Relaxed crystal structures

Li3AlCl6 (R3), relaxed in r2SCAN+rVV10:
{"group": "R3", "cell": {"a": 6.173, "c": 16.928}, "sites": [["Li", "3a", 0, 0, 0.025], ["Li", "3a", 0, 0, 0.2207], ["Li", "3a", 0, 0, 0.5147], ["Al", "3a", 0, 0, 0.7072], ["Cl", "9b", 0.0104, 0.364, 0.4494], ["Cl", "9b", 0.0322, 0.6689, 0.2897]]}

Li3AlBr6 (R3), relaxed in r2SCAN+rVV10:
{"group": "R3", "cell": {"a": 6.603, "c": 18.116}, "sites": [["Li", "3a", 0, 0, 0.025], ["Li", "3a", 0, 0, 0.2175], ["Li", "3a", 0, 0, 0.5155], ["Al", "3a", 0, 0, 0.7046], ["Br", "9b", 0.0092, 0.3611, 0.4475], ["Br", "9b", 0.0285, 0.6671, 0.2868]]}

LiAlP2S6 (R3), relaxed in r2SCAN+rVV10:
{"group": "R3", "cell": {"a": 5.941, "c": 19.282}, "sites": [["Li", "3a", 0, 0, 0.99], ["Al", "3a", 0, 0, 0.1689], ["P", "3a", 0, 0, 0.4449], ["P", "3a", 0, 0, 0.5588], ["S", "9b", 0.3113, 0.9898, 0.0884], ["S", "9b", 0.2973, 0.3201, 0.2521]]}

LiMgCl3 (R3), relaxed in r2SCAN+rVV10:
{"group": "R3", "cell": {"a": 6.251, "c": 17.729}, "sites": [["Li", "3a", 0, 0, 0.992], ["Mg", "3a", 0, 0, 0.1724], ["Mg", "3a", 0, 0, 0.4961], ["Li", "3a", 0, 0, 0.8151], ["Cl", "9b", 0.3131, 0.9886, 0.0851], ["Cl", "9b", 0.3401, 0.3399, 0.2425]]}

Li3AlCl6 (R3), relaxed in HSE06:
{"group": "R3", "cell": {"a": 6.246, "c": 17.125}, "sites": [["Li", "3a", 0, 0, 0.025], ["Li", "3a", 0, 0, 0.2281], ["Li", "3a", 0, 0, 0.5111], ["Al", "3a", 0, 0, 0.7057], ["Cl", "9b", 0.0135, 0.3674, 0.4464], ["Cl", "9b", 0.0353, 0.6669, 0.2884]]}

Li3PCl6 (R3), relaxed in r2SCAN+rVV10:
{"group": "R3", "cell": {"a": 6.786, "c": 20.009}, "sites": [["Li", "3a", 0, 0, 0.0116], ["Li", "3a", 0, 0, 0.3583], ["Li", "3a", 0, 0, 0.6737], ["P", "3a", 0, 0, 0.8103], ["Cl", "9b", 0.0614, 0.3964, 0.5238], ["Cl", "9b", -0.0006, 0.6681, 0.3511]]}

Li3AlCl6 (R3), relaxed in r2SCAN+rVV10:
{"group": "R3", "cell": {"a": 6.845, "c": 17.495}, "sites": [["Cl", "3a", 0, 0, 0], ["Al", "3a", 0, 0, 0.1271], ["Cl", "3a", 0, 0, 0.3375], ["Cl", "3a", 0, 0, 0.644], ["Cl", "9b", 0.3299, 0.071, 0.1588], ["Li", "9b", 0.3034, 0.9784, 0.2938]]}

MgBeAlCl7 (R3), relaxed in r2SCAN+rVV10:
{"group": "R3", "cell": {"a": 6.095, "c": 26.689}, "sites": [["Cl", "3a", 0, 0, 0], ["Al", "3a", 0, 0, 0.0785], ["Mg", "3a", 0, 0, 0.4996], ["Be", "3a", 0, 0, 0.8841], ["Cl", "9b", 0.3314, 0.9939, 0.1062], ["Cl", "9b", 0.6861, 0.0071, 0.8844]]}

LiMgI3 (R3), relaxed in r2SCAN+rVV10:
{"group": "R3", "cell": {"a": 7.241, "c": 20.609}, "sites": [["Li", "3a", 0, 0, 0.992], ["Mg", "3a", 0, 0, 0.1666], ["Mg", "3a", 0, 0, 0.495], ["Li", "3a", 0, 0, 0.8231], ["I", "9b", 0.3227, 0.9935, 0.0816], ["I", "9b", 0.3321, 0.3373, 0.244]]}

Li3AlICl5 (R3), relaxed in r2SCAN+rVV10:
{"group": "R3", "cell": {"a": 7.066, "c": 17.173}, "sites": [["Cl", "3a", 0, 0, 0], ["Al", "3a", 0, 0, 0.1284], ["I", "3a", 0, 0, 0.3704], ["Cl", "3a", 0, 0, 0.6226], ["Cl", "9b", 0.3336, 0.1567, 0.1642], ["Li", "9b", 0.319, 0.9811, 0.2884]]}

Li3AlCl6 (R3), relaxed in HSE06:
{"group": "R3", "cell": {"a": 6.989, "c": 18.05}, "sites": [["Cl", "3a", 0, 0, 0], ["Al", "3a", 0, 0, 0.1229], ["Cl", "3a", 0, 0, 0.3274], ["Cl", "3a", 0, 0, 0.6362], ["Cl", "9b", 0.3208, 0.0653, 0.1555], ["Li", "9b", 0.2959, 0.9703, 0.2876]]}
